Relaxed crystal structures

HfTi2N4 (R-3m), relaxed in r2SCAN:
{"group": "R-3m", "cell": {"a": 3.275, "c": 30.872}, "sites": [["Hf", "3a", 0, 0, 0], ["Ti", "6c", 0, 0, 0.4295], ["N", "6c", 0, 0, 0.1103], ["N", "6c", 0, 0, 0.3684]]}

HfTi2N4 (P4122), relaxed in r2SCAN:
{"group": "P4_122", "cell": {"a": 6.141, "c": 8.649}, "sites": [["Hf", "4a", 0, 0.26, 0], ["Ti", "4b", 0.5, 0.2639, 0], ["Ti", "4c", 0.2488, 0.2488, 0.375], ["N", "8d", -0.0159, 0.2581, 0.251], ["N", "8d", 0.5054, 0.26, 0.2393]]}

HfTi2N4 (C2/m), relaxed in r2SCAN:
{"group": "C2/m", "cell": {"a": 10.35, "b": 3.056, "c": 5.248, "beta": 102.97}, "sites": [["Hf", "2a", 0, 0, 0], ["Ti", "4i", 0.7663, 0, 0.2738], ["N", "4i", 0.1555, 0, 0.3537], ["N", "4i", 0.3748, 0, 0.1166]]}

HfTi2N4 (Pnma), relaxed in r2SCAN:
{"group": "Pnma", "cell": {"a": 9.784, "b": 2.972, "c": 10.063}, "sites": [["Hf", "4c", 0.3591, 0.25, 0.4129], ["Ti", "4c", 0.0964, 0.25, 0.5863], ["Ti", "4c", 0.1472, 0.25, 0.1966], ["N", "4c", 0.9731, 0.25, 0.8824], ["N", "4c", 0.2243, 0.25, 0.7648], ["N", "4c", 0.2526, 0.25, 0.0303], ["N", "4c", 0.029, 0.25, 0.3861]]}

HfTi2N4 (C2/c), relaxed in r2SCAN:
{"group": "C2/c", "cell": {"a": 10.897, "b": 6.001, "c": 5.256, "beta": 110.35}, "sites": [["Hf", "4e", 0, 0.6519, 0.25], ["Ti", "8f", 0.2391, 0.8901, 0.2338], ["N", "8f", 0.143, 0.1245, -0.0109], ["N", "8f", 0.1337, 0.6086, 0.0215]]}

HfTi2N4 (C2/m), relaxed in r2SCAN:
{"group": "C2/m", "cell": {"a": 9.763, "b": 2.972, "c": 11.121, "beta": 116.59}, "sites": [["Hf", "4i", 0.3443, 0, 0.1685], ["Ti", "2a", 0, 0, 0], ["Ti", "2c", 0, 0, 0.5], ["Ti", "4i", 0.1878, 0, 0.3543], ["N", "4i", 0.0104, 0, 0.1882], ["N", "4i", 0.6618, 0, 0.0448], ["N", "4i", 0.8054, 0, 0.3141], ["N", "4i", 0.6026, 0, 0.4396]]}

HfTi2N4 (R-3m), relaxed in r2SCAN:
{"group": "R-3m", "cell": {"a": 3.34, "c": 25.686}, "sites": [["Hf", "3a", 0, 0, 0], ["Ti", "6c", 0, 0, 0.218], ["N", "6c", 0, 0, 0.2921], ["N", "6c", 0, 0, 0.1278]]}

HfTi2N4 (C2/m), relaxed in r2SCAN:
{"group": "C2/m", "cell": {"a": 9.922, "b": 2.998, "c": 16.391, "beta": 112.96}, "sites": [["Hf", "2a", 0, 0, 0], ["Hf", "4i", 0.3307, 0, 0.1169], ["Ti", "4i", 0.1565, 0, 0.2372], ["Ti", "4i", 0.9548, 0, 0.3353], ["Ti", "4i", 0.7459, 0, 0.4225], ["N", "4i", 0.9913, 0, 0.1299], ["N", "4i", 0.6665, 0, 0.0341], ["N", "4i", 0.7772, 0, 0.2117], ["N", "4i", 0.5644, 0, 0.294], ["N", "4i", 0.3472, 0, 0.3717], ["N", "4i", 0.1371, 0, 0.4488]]}

HfTi2N4 (C2/c), relaxed in r2SCAN:
{"group": "C2/c", "cell": {"a": 5.949, "b": 12.266, "c": 5.334, "beta": 124.15}, "sites": [["Hf", "4e", 0, 0.5598, 0.25], ["Ti", "4e", 0, 0.3049, 0.25], ["Ti", "4e", 0, 0.8234, 0.25], ["N", "8f", 0.7229, 0.077, 0.7197], ["N", "8f", 0.7417, 0.8034, 0.7496]]}

HfTi2N4 (C2/c), relaxed in r2SCAN:
{"group": "C2/c", "cell": {"a": 6.212, "b": 11.987, "c": 5.219, "beta": 124.3}, "sites": [["Ti", "4e", 0, 0.5486, 0.25], ["Ti", "4e", 0, 0.3047, 0.25], ["Hf", "4e", 0, 0.8323, 0.25], ["N", "8f", 0.7008, 0.0666, 0.7088], ["N", "8f", 0.7393, 0.8027, 0.7423]]}

HfTi2N4 (P-1), relaxed in r2SCAN:
{"group": "P-1", "cell": {"a": 5.408, "b": 5.988, "c": 5.244, "alpha": 90.11, "beta": 81.69, "gamma": 73.09}, "sites": [["Hf", "2i", 0.0026, 0.6502, 0.2474], ["Ti", "2i", 0.4859, 0.7628, 0.002], ["Ti", "1f", 0.5, 0, 0.5], ["Ti", "1h", 0.5, 0.5, 0.5], ["N", "2i", 0.2975, 0.0602, 0.8544], ["N", "2i", 0.2602, 0.5497, 0.885], ["N", "2i", 0.2874, 0.7936, 0.3541], ["N", "2i", 0.2684, 0.3212, 0.3851]]}

HfTi2N4 (P2/c), relaxed in r2SCAN:
{"group": "P2/c", "cell": {"a": 5.384, "b": 6.042, "c": 5.245, "beta": 108.73}, "sites": [["Hf", "2e", 0, 0.6526, 0.25], ["Ti", "2f", 0.5, 0.9042, 0.25], ["Ti", "2f", 0.5, 0.3794, 0.25], ["N", "4g", 0.2953, 0.1316, 1.0054], ["N", "4g", 0.2611, 0.6038, 0.0121]]}

Ti3N4 (Cmcm), relaxed in r2SCAN:
{"group": "Cmcm", "cell": {"a": 2.868, "b": 9.594, "c": 9.923}, "sites": [["Ti", "4c", 0, 0.38, 0.25], ["Ti", "8f", 0, 0.1303, 0.0738], ["N", "4b", 0, 0.5, 0], ["N", "4c", 0, 0.0271, 0.25], ["N", "8f", 0, 0.2307, 0.6229]]}

HfTi2N4 (C2/m), relaxed in r2SCAN:
{"group": "C2/m", "cell": {"a": 10.725, "b": 3.375, "c": 5.184, "beta": 104.25}, "sites": [["Hf", "2a", 0, 0, 0], ["Ti", "4i", 0.3623, 0, 0.4983], ["N", "4i", 0.1702, 0, 0.3323], ["N", "4i", 0.4526, 0, 0.2282]]}

Ti3N4 (C2/m), relaxed in r2SCAN:
{"group": "C2/m", "cell": {"a": 10.76, "b": 3.251, "c": 5.002, "beta": 105.86}, "sites": [["Ti", "2a", 0, 0, 0], ["Ti", "4i", 0.364, 0, 0.4991], ["N", "4i", 0.1685, 0, 0.3163], ["N", "4i", 0.4533, 0, 0.2193]]}
